Relaxed surfaces of PdSc7Bi7PtSr16O48 (P-1)

Miller indices refer to the conventional cell with roughly a = 11.5 Å, b = 11.6 Å, c = 8.1 Å, alpha = 89.8°, beta = 90.0°, gamma = 90.0°. A slab's termination, or an adsorbate's site, needn't be the most stable one. Unless it was free, the lattice is the bulk crystal's, which may come from another functional.

A (1-10) slab (14 Bi, 96 O, 2 Pd, 2 Pt, 14 Sc and 32 Sr atoms), relaxed in r2SCAN with the first 71 atoms held:
160
Lattice="8.1605 0 0 -0.042 16.344 0 0 0 30.2956" pbc="T T F"
O 6.107 4.479 11.944
O 6.056 12.591 11.94
O 2.003 0.226 11.986
O 7.931 2.048 11.97
Sc 4.069 0.037 12.199
Pt 8.149 0.037 12.199
Bi 4.076 4.122 12.188
Sc 8.141 4.084 12.192
Pd 4.048 8.209 12.199
Bi 8.128 8.209 12.199
Bi 4.019 12.295 12.21
Sc 8.114 12.333 12.206
O 0.164 14.369 12.428
O 6.092 16.191 12.412
O 2.039 3.826 12.458
O 0.259 6.18 12.497
O 3.705 6.232 12.541
O 1.988 11.938 12.454
O 3.752 14.331 12.521
O 6.019 7.971 12.65
Sr 6.166 1.907 14.017
Sr 6.059 10.155 14.085
Sr 6.121 14.296 14.077
O 0.19 0.268 14.21
O 4.425 3.849 14.226
O 7.798 3.85 14.245
Sr 6.1 5.982 14.155
O 0.251 8.517 14.225
O 3.678 8.583 14.161
O 4.356 11.995 14.24
O 7.783 12.026 14.239
O 3.814 0.351 14.254
Sr 1.957 2.115 14.302
Sr 1.913 14.574 14.255
Sr 1.995 6.316 14.351
Sr 1.971 10.39 14.421
O 2.014 4.324 15.874
O 4.347 6.194 15.94
O 1.988 12.603 15.883
O 7.818 6.193 16.021
O 4.41 14.374 16.032
O 7.752 14.353 16.023
O 6.097 0.443 16.107
O 6.076 8.608 16.089
Sc 8.139 0.054 16.248
Bi 4.063 0.061 16.297
Sc 4.052 4.141 16.286
Bi 8.132 4.141 16.286
Bi 4.041 8.221 16.275
Sc 8.126 8.228 16.324
Sc 4.031 12.313 16.286
Bi 8.111 12.313 16.286
O 2.007 7.839 16.465
O 0.31 10.273 16.549
O 3.653 10.252 16.54
O 1.987 16.018 16.484
O 0.286 2.089 16.552
O 3.757 2.088 16.632
O 6.091 3.958 16.698
O 6.074 12.024 16.689
Sr 6.109 1.966 18.221
Sr 6.091 14.236 18.151
O 0.307 4.432 18.327
O 3.679 4.433 18.346
Sr 6.147 6.167 18.271
O 4.291 7.931 18.318
Sr 6.149 10.052 18.318
O 0.28 12.6 18.333
O 3.707 12.631 18.332
O 7.812 16.109 18.348
O 7.914 8.014 18.362
O 2.03 4.212 7.73
O 1.993 12.303 7.757
O 7.948 6.16 7.927
O 4.233 14.336 7.858
O 6.108 0.258 8.038
O 4.229 6.177 7.993
O 6.081 8.432 7.988
O 7.934 14.341 7.998
Bi 0.037 4.127 8.146
Bi 4.075 0.004 8.177
Sc 8.137 0.006 8.223
Sc 3.986 4.113 8.181
Bi 4.06 8.196 8.219
Sc 8.108 8.164 8.179
Bi -0.007 12.317 8.155
Sc 3.968 12.37 8.173
O 0.121 2.079 8.414
O 6.117 3.97 8.386
O 2.011 8.119 8.447
O 0.06 10.242 8.385
O 6.083 12.191 8.421
O 1.987 16.265 8.408
O 3.938 2.062 8.473
O 3.947 10.242 8.469
Sr 6.124 6.041 9.92
Sr 6.105 10.183 9.982
Sr 6.126 14.339 10.042
Sr 6.161 1.921 10.062
O 3.753 4.411 10.139
Sr 1.987 10.394 10.125
O 3.68 12.555 10.148
Sr 1.963 2.064 10.239
O 0.313 4.386 10.164
Sr 2.044 6.275 10.248
O 7.858 7.901 10.156
O 0.296 12.522 10.171
O 4.234 16.027 10.184
O 7.921 16.172 10.194
O 4.416 7.828 10.262
Sr 1.917 14.525 10.338
O 2.072 8.443 11.727
O 4.401 10.189 11.845
O 4.345 2.095 11.865
O 7.828 10.223 11.891
Sr 1.995 2.309 18.374
Sr 1.988 14.461 18.444
O 4.413 16.11 18.382
Sr 1.941 6.374 18.532
Sr 1.94 10.326 18.452
O 2.083 0.426 20.046
O 4.466 2.044 20.145
O 7.795 2.076 20.145
O 6.063 4.483 20.118
O 4.385 10.308 20.142
O 6.084 12.73 20.125
O 1.943 8.462 20.202
O 7.862 10.23 20.189
Bi 8.101 0.042 20.395
Pd 4.059 0.071 20.393
Bi 4.022 4.167 20.394
Pt 8.087 8.224 20.391
Bi 4.048 12.346 20.368
Sc 8.121 12.266 20.433
Sc 8.138 4.167 20.456
Sc 4.058 8.253 20.477
O 3.586 14.464 20.531
O 1.996 3.741 20.563
O 0.19 6.233 20.61
O 6.098 7.994 20.618
O 2.015 11.991 20.602
O 3.718 6.198 20.682
O 0.281 14.366 20.665
O 5.983 16.093 20.876
Sr 6.249 6.031 22.141
Sr 6.177 10.136 22.147
Sr 6.092 2.116 22.154
Sr 1.844 10.142 22.206
Sr 2.063 2.043 22.254
Sr 1.946 6.647 22.286
Sr 6.2 14.02 22.264
Sr 2.081 14.578 22.323
O 0.288 0.241 22.44
O 3.728 0.23 22.368
O 4.281 3.877 22.427
O 7.765 3.992 22.404
O 0.061 8.385 22.431
O 3.692 8.497 22.443
O 7.779 12.109 22.418
O 4.302 12.369 22.422

A (1-10) slab (14 Bi, 96 O, 2 Pd, 2 Pt, 14 Sc and 32 Sr atoms), relaxed in r2SCAN with the first 76 atoms held:
160
Lattice="8.1605 0 0 -0.042 16.344 0 0 0 30.3818" pbc="T T F"
O 4.347 6.194 11.893
O 7.818 6.193 11.973
O 6.076 8.608 12.041
O 4.41 14.374 11.985
O 7.752 14.353 11.976
O 6.097 0.443 12.059
Bi 4.063 0.061 12.25
Sc 8.139 0.054 12.201
Sc 4.052 4.141 12.239
Bi 8.132 4.141 12.239
Bi 4.041 8.221 12.228
Sc 4.031 12.313 12.239
Bi 8.111 12.313 12.239
Sc 8.126 8.228 12.277
O 2.007 7.839 12.418
O 1.987 16.018 12.436
O 0.286 2.089 12.504
O 0.31 10.273 12.502
O 3.653 10.252 12.493
O 3.757 2.088 12.584
O 6.074 12.024 12.642
O 6.091 3.958 12.65
Sr 6.091 14.236 14.103
Sr 6.109 1.966 14.174
Sr 6.147 6.167 14.223
O 0.307 4.432 14.279
O 3.679 4.433 14.298
O 4.291 7.931 14.27
O 7.914 8.014 14.314
Sr 6.149 10.052 14.27
O 0.28 12.6 14.286
O 3.707 12.631 14.285
O 7.812 16.109 14.3
Sr 2.004 2.3 14.369
Sr 1.941 10.33 14.448
Sr 2.004 14.471 14.44
O 4.385 16.043 14.364
Sr 1.939 6.375 14.508
O 2.085 0.311 15.874
O 4.4 2.05 15.983
O 7.845 2.102 16.027
O 4.31 10.295 16.003
O 6.065 4.456 16.067
O 1.971 8.435 16.112
O 7.899 10.257 16.097
O 6.074 12.688 16.071
Pd 4.057 0.073 16.326
Bi 8.137 0.073 16.326
Bi 4.028 4.16 16.337
Sc 8.124 4.198 16.333
Sc 4.036 8.245 16.326
Pt 8.116 8.245 16.326
Bi 4.044 12.331 16.315
Sc 8.109 12.293 16.319
O 6.101 8.056 16.539
O 1.998 3.803 16.581
O 0.173 6.234 16.555
O 3.762 6.196 16.648
O 2.006 12.035 16.585
O 0.227 14.389 16.624
O 3.672 14.441 16.668
O 5.987 16.18 16.777
Sr 6.133 10.116 18.144
Sr 6.068 2.02 18.212
Sr 6.131 6.161 18.204
O 3.687 0.448 18.288
O 0.157 8.476 18.337
Sr 6.067 14.19 18.282
O 0.26 0.381 18.352
O 4.365 3.86 18.367
O 7.792 3.891 18.366
Sr 1.923 6.439 18.382
O 3.781 8.56 18.381
Sr 1.925 10.324 18.428
O 4.392 12.057 18.353
O 7.765 12.059 18.372
O 6.089 4.392 7.895
O 4.505 10.207 7.905
O 6.067 12.646 7.903
O 4.157 2.103 7.984
O 2.105 8.697 7.961
O 7.879 10.308 8.012
O 1.941 0.114 8.15
O 8.049 2.03 8.133
Bi 0.018 8.259 8.147
Sc 3.984 0.08 8.213
Sc 8.089 4.055 8.207
Bi 4.063 4.158 8.178
Pd 4.04 8.282 8.191
Bi 4.049 12.281 8.174
Sc 8.071 12.333 8.208
Pt 8.136 0.058 8.289
O 2.002 4.074 8.418
O 0.131 6.177 8.419
O 1.978 12.226 8.431
O 3.902 14.367 8.431
O 6.101 16.321 8.41
O 6.04 8.054 8.538
O 0.006 14.42 8.454
O 3.877 6.276 8.571
Sr 6.098 1.985 9.938
Sr 6.113 6.074 10.047
Sr 6.08 10.167 10.011
Sr 6.066 14.313 9.973
Sr 2 2.149 10.078
O 3.728 8.626 10.148
Sr 1.948 14.476 10.085
O 0.204 0.3 10.171
O 3.84 0.336 10.199
O 4.379 3.871 10.193
O 7.778 3.913 10.175
Sr 1.972 6.3 10.22
O 0.222 8.464 10.192
Sr 1.933 10.377 10.24
O 4.344 12.042 10.196
O 7.795 12.055 10.172
O 1.999 4.32 11.805
O 1.98 12.593 11.829
Sr 1.958 14.526 18.431
Sr 1.983 2.261 18.522
O 1.977 4.496 20.088
O 1.966 12.66 20.105
O 6.081 0.504 20.173
O 4.454 6.232 20.197
O 7.713 6.204 20.192
O 6.068 8.696 20.202
O 4.383 14.401 20.169
O 7.712 14.379 20.197
Bi 4.047 0.093 20.408
Bi 8.086 4.17 20.432
Bi 4.029 8.276 20.426
Bi 8.081 12.328 20.435
Sc 8.14 0.067 20.499
Sc 4.061 4.206 20.474
Sc 8.119 8.245 20.457
Sc 4.033 12.322 20.48
O 3.643 2.125 20.613
O 1.995 7.824 20.562
O 3.611 10.31 20.646
O 1.977 15.997 20.564
O 0.326 2.128 20.694
O 0.318 10.296 20.679
O 6.077 3.852 20.873
O 6.063 12.063 20.884
Sr 6.106 6.217 22.218
Sr 6.064 14.358 22.224
Sr 6.177 1.812 22.28
Sr 2.003 6.173 22.342
Sr 6.183 9.985 22.281
Sr 2.008 14.314 22.34
Sr 2.068 2.492 22.409
Sr 2.047 10.63 22.416
O 0.266 4.384 22.501
O 3.643 4.368 22.459
O 4.298 8.126 22.494
O 7.778 8.074 22.452
O 0.256 12.54 22.505
O 3.644 12.548 22.468
O 7.727 16.246 22.457
O 4.283 16.284 22.47

A (110) slab (14 Bi, 96 O, 2 Pd, 2 Pt, 14 Sc and 32 Sr atoms), relaxed in r2SCAN with the first 71 atoms held:
160
Lattice="8.1605 0 0 -0.0233 16.3488 0 0 0 30.2512" pbc="T T F"
O 3.779 0.26 11.914
O 0.248 8.321 11.948
O 0.334 0.216 11.966
O 4.422 3.659 11.967
O 7.893 3.739 11.969
Sr 6.222 5.989 12.005
O 3.836 8.414 11.987
Sr 6.205 9.97 12.029
O 4.494 11.925 11.96
O 7.836 11.916 11.981
Sr 6.175 14.043 12.107
Sr 6.175 1.873 12.172
O 0.381 6.038 13.74
O 3.754 6.056 13.739
O 6.14 7.825 13.724
O 2.072 11.768 13.73
O 0.364 14.218 13.744
O 3.791 14.218 13.713
O 6.158 16.004 13.664
O 2.088 3.585 13.837
Bi 0.047 3.996 14.022
Sc 4.127 3.996 14.022
Sc 0.038 8.09 13.983
Bi 4.103 8.094 14.022
Bi 0.035 12.17 14.022
Sc 4.115 12.17 14.022
Bi 4.128 16.246 14.022
Sc 0.032 16.25 14.06
O 6.166 4.407 14.207
O 2.114 0.166 14.319
O 4.5 1.935 14.305
O 7.873 1.953 14.304
O 4.44 10.122 14.33
O 7.867 10.122 14.3
O 6.158 12.572 14.313
O 2.073 8.336 14.379
Sr 2.079 6.118 15.872
Sr 2.055 10.297 15.936
Sr 2.032 2.002 16.039
Sr 2.025 14.37 16.015
O 0.361 4.252 16.075
O 3.832 4.332 16.077
O 4.475 7.731 16.13
O 7.92 7.775 16.078
O 0.394 12.424 16.063
O 3.737 12.415 16.084
O 4.394 15.926 16.057
O 7.983 16.019 16.095
Sr 6.241 1.717 16.245
Sr 6.184 5.921 16.205
Sr 6.143 9.959 16.17
Sr 6.233 14.191 16.292
O 6.172 3.8 17.719
O 3.762 10.028 17.742
O 6.16 11.956 17.726
O 3.889 1.947 17.802
O 0.335 10.092 17.809
O 0.265 1.902 17.886
O 2.16 7.614 17.868
O 2.055 16.026 17.917
Sc 0.053 3.939 18.108
Bi 4.138 3.988 18.102
Bi 0.051 8.064 18.108
Pd 4.132 8.064 18.108
Bi 4.125 12.14 18.113
Sc 0.05 12.19 18.107
Pt 0.04 16.239 18.108
Sc 4.12 16.239 18.108
O 6.209 0.103 18.298
O 6.103 8.515 18.347
O 7.998 14.226 18.33
Sr 1.967 2.297 7.903
O 0.411 4.177 7.874
O 3.727 4.156 7.887
O 4.447 7.945 7.887
O 8.069 8.008 7.894
O 0.456 12.174 7.886
O 3.933 12.609 7.888
O 4.39 16.078 7.942
O 7.873 16.143 7.87
Sr 1.858 10.015 8.041
Sr 1.99 14.052 7.986
Sr 6.008 1.702 8.135
Sr 1.937 6.054 8.093
Sr 6.21 6.214 8.226
Sr 6.205 9.817 8.172
Sr 6.038 14.22 8.189
O 6.139 3.779 9.505
O 6.149 11.947 9.531
O 3.755 1.877 9.553
O 3.795 10.167 9.62
O 0.361 1.962 9.692
O 2.04 7.882 9.745
O 2.131 15.799 9.691
O 0.244 10.085 9.805
Sc 0.025 12.124 9.847
Sc 0.011 4.042 9.853
Bi 4.119 4.002 9.924
Pt 0.043 8.099 9.939
Sc 4.101 8.096 9.851
Bi 4.115 12.188 9.91
Bi 0.042 16.277 9.915
Pd 4.098 16.267 9.914
O 7.986 6.088 10.093
O 6.193 8.311 10.128
O 7.868 14.237 10.106
O 6.092 0.361 10.174
O 4.401 6.044 10.188
O 2.08 4.243 10.288
O 2.082 12.478 10.28
O 4.517 14.318 10.268
Sr 2.018 6.281 11.839
Sr 2.002 10.16 11.801
Sr 2.067 2.079 11.86
Sr 2.098 14.391 11.911
O 7.929 6.05 18.417
O 4.378 14.174 18.417
O 2.115 4.168 18.517
O 4.512 6.095 18.484
O 2.101 12.312 18.528
Sr 2.024 1.943 20.011
O 0.278 0.082 20.117
O 3.893 0.218 20.13
O 7.883 3.743 20.127
Sr 2.13 6.119 20.15
O 3.773 8.389 20.067
Sr 2.074 10.237 20.123
O 7.913 11.887 20.127
Sr 2.04 14.379 20.07
Sr 6.251 1.777 20.222
O 4.525 3.722 20.152
O 0.334 8.346 20.157
O 4.426 11.806 20.154
Sr 6.234 14.197 20.227
Sr 6.22 5.889 20.341
Sr 6.198 10.045 20.372
O 4.012 14.207 21.832
O 2.124 3.851 21.855
O 0.229 6.03 21.902
O 4.037 6.027 21.883
O 6.197 7.926 21.88
O 0.185 14.195 21.874
O 6.172 16.106 21.906
O 2.1 12.032 21.951
Sc 4.208 3.897 22.118
Bi 0.065 3.959 22.137
Sc 0.134 8.096 22.139
Bi 4.137 8.074 22.115
Bi 0.039 12.151 22.146
Sc 4.17 12.151 22.102
Sc 0.105 16.268 22.094
Bi 4.111 16.266 22.135
O 8.058 1.929 22.294
O 4.369 10.088 22.336
O 2.119 -0.001 22.4
O 4.401 1.931 22.422
O 2.128 8.177 22.406
O 8.042 10.11 22.36
O 6.175 12.41 22.388
O 6.216 4.282 22.455

A (001) slab (14 Bi, 96 O, 2 Pd, 2 Pt, 14 Sc and 32 Sr atoms), relaxed in r2SCAN with the first 64 atoms held:
160
Lattice="11.5327 0 0 -0.0033 11.5846 0 0 0 31.8166" pbc="T T F"
O 9.912 4.554 13.541
O 4.531 1.668 13.557
O 10.32 1.669 13.608
O 10.289 7.462 13.563
O 4.134 10.34 13.586
O 9.893 10.38 13.608
O 4.19 4.551 13.683
O 4.508 7.397 13.69
Bi 0.007 0.023 13.895
Bi 5.773 0.023 13.895
Sc 8.629 2.947 13.891
Sc 2.911 2.951 13.898
Bi 0.005 5.815 13.895
Pt 5.771 5.815 13.895
Sc 2.914 8.684 13.899
Sc 8.631 8.68 13.892
O 7.034 4.233 14.1
O 7.353 7.08 14.108
O 1.649 1.251 14.182
O 7.409 1.291 14.205
O 1.254 4.169 14.228
O 1.631 7.077 14.25
O 1.222 9.961 14.182
O 7.011 9.963 14.234
O 5.354 0.19 15.937
Sr 5.797 2.864 15.873
O 9.065 3.055 15.941
Sr 2.971 5.668 15.883
Sr 8.504 5.651 15.86
O 5.488 5.837 15.91
O 11.049 5.9 15.933
Sr 5.804 8.429 15.871
Sr 0.041 8.499 15.908
O 9.087 8.79 15.926
O 3.29 8.866 15.94
Sr 2.866 11.437 15.921
Sr 8.58 11.415 15.926
O 11.053 0.179 16.004
Sr 0.045 2.739 15.957
O 3.283 2.952 15.956
O 1.646 1.193 17.628
O 1.642 7.107 17.592
O 1.133 9.969 17.609
O 7.026 9.958 17.606
O 7.47 1.245 17.676
O 1.234 4.157 17.655
O 7.009 4.153 17.725
O 7.449 7.051 17.696
Pd 0.01 0.035 17.975
Sc 5.776 0.035 17.975
Bi 2.885 2.939 17.994
Bi 8.663 2.919 17.976
Sc 0.008 5.827 17.975
Sc 5.775 5.827 17.975
Bi 2.887 8.735 17.975
Bi 8.665 8.715 17.957
O 4.54 7.5 18.226
O 4.523 1.696 18.345
O 10.416 1.685 18.342
O 4.101 4.602 18.255
O 10.315 7.497 18.296
O 4.08 10.408 18.275
O 9.903 10.461 18.323
O 9.907 4.547 18.359
O 9.1 2.943 7.721
O 9.058 8.87 7.706
O 11.201 0.044 7.838
O 11.076 6.05 7.763
Sr 8.813 5.609 7.935
Sr 11.432 8.521 7.883
Sr 11.496 2.511 7.991
Sr 8.826 11.421 7.999
O 1.678 7.255 9.173
O 1.717 1.16 9.437
O 7.038 10.074 9.425
O 7.451 1.163 9.528
O 1.185 4.034 9.473
O 7.006 4.274 9.482
O 7.422 6.96 9.496
Sc 0.085 5.82 9.619
O 1.099 9.863 9.568
Bi 8.547 2.92 9.7
Bi 8.557 8.683 9.691
Pd 0.045 11.583 9.778
Bi 2.919 2.907 9.885
Bi 2.882 8.728 9.924
Sc 5.813 0.01 9.982
O 9.905 4.541 10.041
Sc 5.77 5.836 9.987
O 10.379 1.626 10.069
O 10.265 7.475 10.07
O 9.913 10.421 10.097
O 4.184 4.522 10.248
O 4.461 7.413 10.201
O 4.16 10.298 10.188
O 4.531 1.588 10.273
Sr 8.777 0.217 11.829
O 8.284 2.799 11.78
Sr 11.451 3.144 11.815
O 0.457 5.745 11.83
Sr 8.704 5.989 11.839
O 8.267 8.664 11.781
Sr 11.412 8.908 11.809
O 0.448 11.48 11.83
Sr 2.884 0.214 11.852
O 2.433 2.85 11.876
Sr 5.76 3.186 11.933
O 6.126 5.807 11.908
O 2.405 8.537 11.887
O 6.265 11.426 11.88
Sr 2.974 5.946 11.98
Sr 5.777 8.752 11.951
O 0.58 11.464 19.917
Sr 8.634 0.189 20.043
O 8.223 2.784 19.995
O 2.49 2.864 20.038
Sr 0.03 3.128 20.029
O 0.542 5.783 19.973
O 6.035 5.827 20.026
O 2.52 8.61 20.029
O 8.2 8.722 19.985
Sr 0.024 8.879 19.99
Sr 3.089 0.251 20.095
Sr 5.66 3.188 20.102
Sr 8.51 5.946 20.13
Sr 3.089 6.016 20.09
Sr 5.64 8.836 20.134
O 6.162 11.496 20.093
O 9.973 10.295 21.649
O 10.259 1.614 21.654
O 10.003 4.508 21.671
O 10.213 7.402 21.682
O 4.508 1.685 21.805
O 4.249 4.567 21.818
O 4.181 10.352 21.836
Bi 0.007 0.043 21.911
Sc 8.611 2.993 21.916
Bi 0.014 5.861 21.934
O 4.468 7.369 21.897
Sc 8.595 8.719 21.919
Pt 5.803 5.837 22.054
Bi 5.868 0.065 22.215
O 7.068 4.264 22.151
O 7.301 7.183 22.205
Sc 2.825 2.93 22.251
Sc 2.833 8.723 22.268
O 1.637 1.203 22.41
O 7.401 1.479 22.412
O 1.267 4.33 22.449
O 7.045 9.918 22.449
O 1.588 7.056 22.464
O 1.225 10.092 22.481
Sr 5.654 2.994 23.815
Sr 3.094 5.638 23.868
Sr 5.672 8.365 23.868
O 5.511 5.815 24.016
Sr 3.03 11.352 23.99
O 3.341 3.193 24.102
O 3.377 8.888 24.131
O 5.364 0.28 24.178

A (010) slab (7 Bi, 48 O, 1 Pd, 1 Pt, 7 Sc and 16 Sr atoms), relaxed in r2SCAN with the first 32 atoms held:
80
Lattice="8.1605 0 0 0.0094 11.5327 0 0 0 26.6057" pbc="T T F"
Sr 2.102 0.033 11.677
O 6.163 8.244 11.714
O 6.172 2.447 11.79
Sr 2.023 5.785 11.803
Sc 0.046 2.901 11.895
Bi 4.142 2.871 11.871
O 2.104 3.272 11.89
Sc 0.044 8.619 11.891
Bi 4.129 8.649 11.851
O 2.094 9.054 11.994
Sr 6.198 11.493 12.081
Sr 6.231 5.731 12.151
O 0.378 1.243 13.112
O 3.805 1.221 13.091
O 3.879 6.996 13.086
O 0.255 7.024 13.177
O 4.408 4.087 13.534
O 7.997 4.18 13.495
O 4.517 9.894 13.478
O 7.86 9.902 13.499
Sr 2.039 2.96 14.606
Sr 2.021 8.493 14.59
O 6.172 0.485 14.68
O 6.199 6.046 14.743
O 2.069 5.476 14.775
Pt 0.054 5.761 14.759
Sc 4.134 5.761 14.759
O 2.096 11.038 14.839
Bi 0.058 11.528 14.759
Sc 4.139 11.528 14.759
Sr 6.247 3.03 14.929
Sr 6.229 8.563 14.912
O 8.124 9.76 7.845
O 8.088 4.03 7.881
O 4.246 3.999 8.023
O 4.261 9.869 7.998
Sr 2.168 3.041 8.699
Sr 2.139 8.733 8.734
O 6.182 6.306 8.756
O 6.101 0.418 8.99
Sc 4.214 5.601 9.011
O 2.096 5.657 8.988
Bi 8.152 5.688 9.003
Bi 0.009 11.429 8.991
Sr 6.102 2.89 9.059
Sr 6.166 8.74 9.11
O 2.151 11.184 9.139
Pd 4.156 11.431 9.066
O 0.317 1.711 10.006
O 3.82 1.741 10.093
O 0.299 7.472 10.064
O 3.88 7.576 10.09
O 7.931 4.617 10.725
O 7.949 10.34 10.703
O 4.445 4.639 10.76
O 4.374 10.528 10.795
O 0.33 1.739 15.896
O 3.811 1.699 15.901
O 0.229 7.382 15.907
O 3.954 7.513 15.853
O 8.046 4.543 16.325
O 7.945 10.289 16.415
O 4.267 4.531 16.518
O 4.342 10.331 16.578
Sr 2.016 5.728 17.454
Sr 2.061 11.504 17.521
Bi 4.079 2.752 17.628
Bi 4.092 8.525 17.62
Sc 0.112 2.642 17.686
O 6.178 2.917 17.668
Sr 6.24 5.766 17.672
Sc 0.094 8.379 17.655
O 6.183 8.617 17.725
O 2.075 9.033 17.792
O 2.089 3.299 17.89
Sr 6.246 11.508 17.863
O 0.12 0.993 18.573
O 0.111 6.716 18.557
O 4.072 1.068 18.713
O 4.04 6.816 18.651

A (11-1) slab (14 Bi, 96 O, 2 Pd, 2 Pt, 14 Sc and 32 Sr atoms), relaxed in r2SCAN with the first 64 atoms held:
160
Lattice="14.1333 0 0 4.7334 13.3763 0 0 0 26.6856" pbc="T T F"
O 12.975 1.663 11.495
O 8.286 8.341 11.607
Sr 10.627 0.152 11.819
Sr 8.262 3.629 11.827
Sr 6.067 6.822 11.801
Sr 17.641 10.196 11.819
O 12.607 11.424 11.847
Bi 0 0 11.908
Sc 7.067 0 11.908
Bi 4.721 3.361 11.921
Sc 11.759 3.374 11.905
O 3.18 4.756 11.899
Sc 2.367 6.688 11.908
Pt 9.433 6.688 11.908
O 15.687 8.62 11.917
Sc 7.107 10.002 11.912
Bi 14.146 10.016 11.896
O 6.259 1.952 11.969
Sr 1.226 3.181 11.998
Sr 12.799 6.554 12.016
Sr 10.605 9.747 11.99
Sr 8.24 13.224 11.998
O 10.58 5.035 12.21
O 5.892 11.713 12.322
O 13.299 4.174 13.085
O 3.948 7.311 13.146
O 13 8.818 13.147
O 8.593 10.88 13.079
O 17.358 12.669 13.138
O 8.589 0.571 13.219
O 3.496 2.056 13.15
O 8.017 5.962 13.178
O 10.365 7.606 13.467
O 14.997 10.946 13.545
O 0.821 1.131 13.568
O 10.941 2.417 13.562
O 5.548 4.242 13.609
O 15.386 6.205 13.634
O 6.259 9.121 13.602
O 10.589 12.937 13.57
O 8.219 3.312 14.354
O 17.65 10.006 14.361
Sr 5.959 1.819 14.662
Sr 3.529 5.219 14.72
Pd 2.359 1.665 14.792
Bi 9.425 1.665 14.792
O 1.653 3.57 14.793
Sr 10.591 4.924 14.766
Sc 7.095 5.031 14.767
Bi 14.145 4.997 14.796
O 12.652 6.443 14.83
Sr 8.295 8.175 14.791
Bi 4.725 8.353 14.792
Sc 11.792 8.353 14.792
Sr 15.289 8.53 14.793
O 10.931 10.262 14.754
Bi 9.438 11.708 14.788
Sc 16.489 11.674 14.817
Sr 12.993 11.782 14.818
O 7.797 13.136 14.791
Sr 12.892 1.51 14.921
Sr 5.921 11.486 14.863
O 10.632 0.017 15.23
O 5.934 6.699 15.223
O 10.812 2.776 7.893
O 15.639 5.971 7.935
O 6.008 9.522 7.861
O 10.986 12.652 7.913
O 0.753 0.726 8.052
O 5.439 3.933 8.104
O 10.12 7.332 8.067
O 15.019 10.764 8.068
O 8.188 13.326 8.618
O 12.877 6.647 8.678
Sr 5.913 11.847 8.756
Sr 12.921 1.664 8.939
Sc 2.157 1.51 9.033
Sr 5.884 1.656 8.957
Bi 9.517 1.748 9.032
O 8.05 3.21 9.024
Sc 6.794 4.874 9.008
Sr 10.513 5.125 8.977
O 6.145 6.844 9.016
Sc 11.525 8.152 9.029
Sr 15.302 8.306 8.987
Bi 4.799 8.444 9.041
Bi 9.548 11.824 9.048
O 10.908 0.111 9.129
Sr 3.47 4.83 9.07
Bi 14.22 5.138 9.083
Sr 8.221 8.311 9.064
Sr 12.938 11.556 9.089
Pd 16.372 11.591 9.103
O 17.28 9.783 9.207
O 1.231 3.382 9.291
O 10.652 10.057 9.262
O 12.647 4.155 10.035
O 3.451 7.168 10.032
O 7.96 10.863 10.034
O 8.165 0.505 10.056
O 3.844 2.454 10.246
O 13.292 9.193 10.156
O 18.078 12.364 10.197
O 8.502 5.806 10.329
O 10.259 12.734 10.72
O 1.555 0.807 10.814
O 10.264 2.486 10.787
O 5.969 4.569 10.813
O 14.914 6.002 10.79
O 10.881 7.469 10.775
O 5.588 9.155 10.79
O 15.493 11.305 10.856
O 8.12 10.485 15.816
O 7.869 0.833 15.893
O 3.921 2.231 15.911
O 12.858 3.785 15.862
O 8.607 5.835 15.909
O 3.16 7.505 15.862
O 13.289 9.357 15.89
O 18.039 12.493 15.896
O 10.239 2.722 16.422
O 1.123 1.293 16.469
O 15.031 5.776 16.513
O 5.493 9.366 16.483
O 15.559 10.785 16.463
O 10.324 12.531 16.49
O 6.171 4.115 16.623
O 10.666 7.86 16.63
O 3.527 4.968 17.436
O 12.946 11.614 17.463
O 12.67 1.473 17.637
Bi 4.595 3.178 17.625
Sr 15.363 3.499 17.617
Sc 2.499 6.838 17.63
O 7.949 8.185 17.621
Pt 14.032 9.896 17.592
Sc 7.357 10.164 17.65
Sr 10.791 10.201 17.632
Bi 18.759 13.261 17.63
Sc 7.301 0.112 17.664
Sc 12.016 3.498 17.666
Bi 9.309 6.593 17.662
O 6.244 12.003 17.693
Sr 8.341 13.369 17.747
O 10.866 5.249 17.782
Sr 5.872 6.675 17.761
Sr 13.019 6.71 17.803
O 15.214 8.317 17.786
Sr 17.531 9.881 17.806
Sr 15.325 13.154 17.773
Sr 8.245 3.195 17.874
O 5.95 1.677 18.06
O 8.71 0.951 18.61
O 13.392 4.374 18.599
O 3.877 7.671 18.624
O 8.745 11.042 18.555
O 12.75 9.093 18.738
O 3.166 2.342 18.753
O 8.02 5.55 18.802
O 17.513 12.179 18.782
